Relaxed crystal structures

NaBa(BH4)2 (R-3m), relaxed in r2SCAN:
{"group": "R-3m", "cell": {"a": 4.421, "c": 22.329}, "sites": [["Na", "3a", 0, 0, 0], ["Ba", "3b", 0, 0, 0.5], ["B", "6c", 0, 0, 0.2593], ["H", "6c", 0, 0, 0.2035], ["H", "18h", 0.151, 0.849, 0.2772]]}

NaNb3B8 (P6/mmm), relaxed in r2SCAN:
{"group": "P6/mmm", "cell": {"a": 6.192, "c": 3.365}, "sites": [["Na", "1a", 0, 0, 0], ["Nb", "3f", 0.5, 0, 0], ["B", "2d", "1/3", "2/3", 0.5], ["B", "6m", 0.1668, 0.3336, 0.5]]}

NaNb3B8 (Fmmm), relaxed in r2SCAN:
{"group": "Fmmm", "cell": {"a": 6.165, "b": 10.709, "c": 6.766}, "sites": [["Na", "4a", 0, 0, 0], ["Nb", "4b", 0, 0, 0.5], ["Nb", "8e", 0.25, 0.25, 0], ["B", "16m", 0, 0.1663, 0.2476], ["B", "16k", 0.25, 0.0838, 0.25]]}

NaNbMoB6 (R3m), relaxed in r2SCAN:
{"group": "R3m", "cell": {"a": 5.308, "c": 10.024}, "sites": [["Na", "3a", 0, 0, 0], ["Nb", "3a", 0, 0, 0.3342], ["Mo", "3a", 0, 0, 0.6657], ["B", "18c", 0.3313, -0.0003, 0.5]]}

NaTaWB6 (R3m), relaxed in r2SCAN:
{"group": "R3m", "cell": {"a": 5.299, "c": 9.956}, "sites": [["Na", "3a", 0, 0, 0], ["Ta", "3a", 0, 0, 0.3337], ["W", "3a", 0, 0, 0.6666], ["B", "18c", 0.3318, -0.0001, 0.5001]]}

NaTaWB6 (P-6m2), relaxed in r2SCAN:
{"group": "P-6m2", "cell": {"a": 5.299, "c": 3.334}, "sites": [["Na", "1a", 0, 0, 0], ["Ta", "1c", "1/3", "2/3", 0], ["W", "1e", "2/3", "1/3", 0], ["B", "6m", 0.335, 0.0021, 0.5]]}

NaNbWB6 (R3m), relaxed in r2SCAN:
{"group": "R3m", "cell": {"a": 5.306, "c": 9.984}, "sites": [["Na", "3a", 0, 0, 0], ["Nb", "3a", 0, 0, 0.3334], ["W", "3a", 0, 0, 0.6659], ["B", "18c", 0.3316, -0.0004, 0.4998]]}

Na3BH4 (I-4m2), relaxed in r2SCAN:
{"group": "I-4m2", "cell": {"a": 4.204, "c": 15.702}, "sites": [["B", "2a", 0, 0, 0], ["Na", "2b", 0, 0, 0.5], ["Na", "4e", 0, 0, 0.1877], ["H", "8i", 0.2358, 0, 0.0455]]}

NaTaWB6 (Pbam), relaxed in r2SCAN:
{"group": "Pbam", "cell": {"a": 9.125, "b": 11.415, "c": 3.342}, "sites": [["Na", "4g", 0.8256, 0.0839, 0], ["Ta", "4g", 0.4481, 0.1267, 0], ["W", "4g", 0.1463, 0.1835, 0], ["B", "4h", 0.0538, 0.0644, 0.5], ["B", "4h", 0.2595, 0.0778, 0.5], ["B", "4h", 0.3032, 0.2393, 0.5], ["B", "4h", 0.1326, 0.3228, 0.5], ["B", "4h", 0.4805, 0.2864, 0.5], ["B", "4h", 0.0962, 0.4747, 0.5]]}

NaTaWB6 (R-3m), relaxed in r2SCAN:
{"group": "R-3m", "cell": {"a": 5.304, "c": 19.881}, "sites": [["Na", "3a", 0, 0, 0], ["Na", "3b", 0, 0, 0.5], ["Ta", "6c", 0, 0, 0.3341], ["W", "6c", 0, 0, 0.1678], ["B", "36i", 0.3326, 0.0017, 0.2487]]}
